Relaxed structures from a DFT study of a free-standing (011) film of 8 cation layers cut from polar orthorhombic (Pca21) HfO2; polar axis c, 1×2 cell, with 3 × (F⁻ added on the positive face and O replaced by F on the negative face) per 74 Å² cell

They can include metastable forms, forms that only their symmetry keeps from distorting, and reference structures, such as a clean host or a free molecule. Many lattices were held, and may come from another functional. Learned potentials proposed many of the starting structures, and made any amorphous part.

A film (6 F, 32 Hf and 61 O atoms), relaxed in r2SCAN+rVV10:
99
Lattice="5.2247 0 0 0 14.2169 0 0 0 30.2" pbc="T T F"
F 0.329 13.979 7.021
F 4.888 5.305 8.049
O 3.949 1.675 8.62
O 4.125 8.711 8.598
F 2.006 6.15 8.675
O 1.373 8.895 8.718
Hf 0.158 0.238 8.867
Hf 0.182 7.194 8.948
O 1.252 2.001 8.968
Hf 4.963 3.384 9.098
O 3.47 11.249 9.241
O 0.84 12.335 9.197
Hf 0.067 10.447 9.263
O 3.119 3.845 9.758
Hf 2.795 8.804 10.232
O 3.895 13.974 10.258
O 3.935 6.921 10.364
Hf 2.764 1.704 10.466
O 0.569 4.583 10.466
Hf 2.46 12.428 10.513
O 1.328 0.13 10.663
Hf 2.423 5.429 10.732
O 1.232 7.341 10.719
O 4.53 9.649 10.997
O 1.646 10.419 10.953
O 4.701 2.274 11.079
O 2.055 2.843 12.034
O 3.919 12.135 12.08
O 3.856 5.22 12.23
Hf 5.047 14.085 12.215
Hf 4.994 7.088 12.312
Hf 0.203 3.651 12.405
O 1.314 12.492 12.404
O 3.187 8.074 12.547
Hf 0.184 10.679 12.538
O 3.189 0.578 12.603
O 1.33 5.588 12.585
O 0.651 8.671 13.215
O 0.507 1.241 13.533
O 3.981 3.428 13.936
Hf 2.43 1.816 13.993
O 3.949 10.423 13.994
Hf 2.811 12.335 13.97
Hf 2.785 5.245 14.075
Hf 2.455 8.85 14.245
O 4.683 13.15 14.241
O 1.299 3.748 14.286
O 4.55 6.413 14.335
O 1.387 10.773 14.296
O 1.974 6.898 14.995
O 2.091 13.92 14.951
O 3.894 1.622 15.61
Hf 0.225 0.066 15.694
Hf 5.074 3.437 15.772
O 3.857 8.71 15.85
Hf 5.044 10.555 15.857
O 1.315 1.938 15.972
Hf 0.167 7.137 16.014
O 3.277 4.542 16.09
O 3.248 11.599 16.061
O 1.237 9.016 16.154
O 0.635 5.133 16.647
O 0.641 12.227 16.651
O 3.971 14.003 17.286
Hf 2.813 1.692 17.413
O 3.965 6.917 17.598
Hf 2.419 12.424 17.626
O 1.395 0.12 17.693
Hf 2.397 5.301 17.706
Hf 2.773 8.798 17.686
O 4.612 2.726 17.819
O 1.358 7.205 17.93
O 4.524 9.982 17.927
O 1.954 3.3 18.394
O 1.944 10.511 18.506
Hf 5.071 14.126 19.009
O 3.852 5.053 19.279
O 3.344 1.015 19.401
Hf 5.04 6.967 19.405
O 3.841 12.429 19.368
Hf 0.151 3.438 19.586
O 1.196 5.336 19.637
O 3.327 8.148 19.693
Hf 0.096 10.633 19.667
O 1.119 12.61 19.667
O 0.692 1.395 20.112
O 0.658 8.648 20.213
Hf 2.496 1.641 21.039
Hf 2.735 4.958 20.982
Hf 2.618 12.229 21.003
O 3.912 3.191 21.079
O 3.811 10.526 21.089
Hf 2.408 8.973 21.321
O 1.459 3.455 21.369
F 4.482 6.191 21.359
O 1.338 10.756 21.444
F 2.042 6.738 21.748
O 2.718 14.029 21.868
F 2.806 8.767 23.179

A film (6 F, 32 Hf and 61 O atoms), relaxed in r2SCAN+rVV10:
99
Lattice="5.2247 0 0 0 14.2169 0 0 0 30" pbc="T T F"
F 0.319 13.985 7.017
F 4.878 5.292 8.05
O 3.939 1.67 8.628
O 4.112 8.698 8.595
F 1.995 6.138 8.679
O 1.36 8.882 8.713
Hf 0.148 0.233 8.866
Hf 0.171 7.182 8.948
O 1.242 1.996 8.975
Hf 4.954 3.378 9.107
O 3.461 11.25 9.222
O 0.828 12.329 9.188
Hf 0.054 10.439 9.252
O 3.108 3.836 9.769
Hf 2.782 8.79 10.226
O 3.885 13.968 10.258
O 3.926 6.91 10.366
Hf 2.755 1.697 10.475
O 0.557 4.579 10.475
Hf 2.45 12.419 10.501
O 1.318 0.122 10.662
Hf 2.413 5.422 10.74
O 1.221 7.332 10.72
O 1.635 10.41 10.94
O 4.512 9.646 10.986
O 4.693 2.27 11.091
O 2.041 2.836 12.046
O 3.906 12.127 12.069
O 3.844 5.212 12.239
Hf 5.034 14.075 12.211
Hf 4.988 7.072 12.317
Hf 0.19 3.652 12.417
O 1.303 12.48 12.394
O 3.181 8.057 12.548
Hf 0.172 10.67 12.526
O 3.179 0.578 12.6
O 1.325 5.581 12.592
O 0.642 8.662 13.202
O 0.493 1.222 13.548
Hf 2.421 1.817 13.994
O 3.972 3.432 13.954
O 3.933 10.407 13.976
Hf 2.795 12.32 13.96
Hf 2.778 5.239 14.094
Hf 2.441 8.838 14.238
O 4.67 13.129 14.23
O 1.286 3.752 14.297
O 4.551 6.391 14.35
O 1.371 10.76 14.286
O 2.082 13.906 14.94
O 1.961 6.893 14.993
O 3.882 1.629 15.606
Hf 0.211 0.075 15.662
Hf 5.067 3.445 15.797
O 3.854 8.685 15.837
Hf 5.028 10.539 15.838
O 1.311 1.948 15.963
Hf 0.17 7.11 16.032
O 3.224 11.565 16.045
O 3.276 4.552 16.133
O 1.225 9.004 16.154
O 0.621 12.201 16.645
O 0.65 5.118 16.7
O 3.937 13.987 17.231
Hf 2.797 1.689 17.407
O 1.368 0.116 17.629
O 3.955 6.907 17.613
Hf 2.403 12.431 17.594
Hf 2.763 8.785 17.661
O 4.612 2.67 17.832
Hf 2.425 5.298 17.788
O 1.357 7.187 17.943
O 4.511 9.975 17.906
O 1.95 3.313 18.42
O 1.941 10.494 18.53
Hf 5.05 14.118 18.948
O 3.942 5.018 19.316
O 3.848 12.404 19.323
O 3.28 0.926 19.369
Hf 5.02 6.937 19.421
Hf 0.172 3.442 19.592
Hf 0.077 10.668 19.619
O 1.125 12.625 19.601
O 3.303 8.177 19.657
O 1.273 5.412 19.816
O 0.656 1.34 20.066
O 0.644 8.665 20.199
Hf 2.452 1.567 21.018
Hf 2.61 12.269 20.963
O 3.9 3.071 21.056
O 3.826 10.587 21.12
Hf 2.784 4.782 21.165
Hf 2.393 9.094 21.188
O 1.407 3.321 21.326
F 4.327 6.371 21.332
O 1.312 10.831 21.424
O 2.686 13.998 21.906
F 2.43 8.12 22.806
F 2.569 5.277 22.983

A film (6 F, 32 Hf and 61 O atoms), relaxed in r2SCAN+rVV10:
99
Lattice="5.2247 0 0 0 14.2169 0 0 0 30.9" pbc="T T F"
F 5.068 3.835 6.976
F 0.478 14.094 7.502
F 4.398 6.047 8.273
Hf 5.079 3.799 8.866
O 4.018 1.931 8.971
O 1.241 2.322 9.224
Hf 0.191 0.493 9.274
O 3.982 8.82 9.379
O 1.281 8.909 9.447
Hf 0.066 7.24 9.615
O 3.502 11.553 9.72
O 1.014 5.296 9.78
O 0.808 12.487 9.766
Hf 5.213 10.558 9.867
O 3.549 4.115 10.19
Hf 2.807 2.095 10.611
O 3.901 0.023 10.708
O 1.409 0.469 11.005
Hf 2.714 8.813 10.989
Hf 2.441 12.64 10.957
O 3.895 6.894 11.077
Hf 2.365 5.318 11.351
O 1.249 7.278 11.396
O 1.62 10.59 11.52
O 4.4 9.895 11.614
O 1.675 3.403 11.817
O 4.321 2.19 12.031
Hf 5.021 0.206 12.531
O 3.948 12.402 12.626
O 3.839 5.08 12.947
O 1.241 12.799 12.865
Hf 4.992 7.056 13.012
Hf 0.168 10.886 13.069
Hf 0.155 3.503 13.201
O 1.23 5.471 13.207
O 3.202 8.119 13.173
O 0.861 1.521 13.702
O 0.636 8.784 13.726
O 3.492 0.358 13.862
Hf 2.794 12.595 14.396
O 3.86 10.558 14.518
O 3.941 3.264 14.794
Hf 2.757 5.219 14.792
Hf 2.405 8.954 14.813
O 1.397 10.976 14.778
Hf 2.414 1.687 15.011
O 1.323 3.649 15.021
O 4.516 6.409 14.999
O 1.904 6.951 15.529
O 1.741 13.915 15.536
O 4.348 12.702 15.698
Hf 5.008 10.709 16.309
O 3.899 8.743 16.409
O 3.862 1.415 16.574
Hf 5.032 3.408 16.642
Hf 0.159 7.184 16.677
O 1.192 9.135 16.665
O 1.257 1.83 16.817
O 3.284 4.637 16.821
Hf 0.17 14.063 16.812
O 0.652 5.159 17.333
O 0.889 12.073 17.349
O 3.544 10.844 17.708
Hf 2.748 8.917 18.235
O 3.898 7.013 18.312
O 3.935 13.754 18.338
Hf 2.765 1.6 18.383
Hf 2.398 5.372 18.492
O 1.353 7.313 18.536
O 4.518 2.753 18.592
O 1.325 14.196 18.596
Hf 2.388 12.218 18.686
O 1.915 3.352 19.096
O 1.56 10.272 19.229
O 3.945 5.09 20.016
O 3.974 9.027 19.961
Hf 5.052 13.934 20.117
Hf 4.97 7.064 20.151
O 3.89 12.024 20.245
O 3.311 0.906 20.302
Hf 0.146 3.508 20.352
O 1.211 5.487 20.45
O 1.307 12.465 20.502
O 0.691 1.437 20.761
Hf 0.184 10.449 20.787
O 0.954 8.427 21.17
O 3.557 7.002 21.64
O 3.849 3.166 21.756
Hf 2.775 4.927 21.836
Hf 2.359 1.628 21.887
Hf 2.791 12.251 22.007
O 1.365 3.47 22.067
Hf 2.723 8.862 22.132
F 4.667 13.393 22.12
O 4.008 10.468 22.316
O 1.546 10.67 22.273
O 2.274 14.06 22.74
F 2.916 5.271 23.699
F 2.433 8.367 23.924
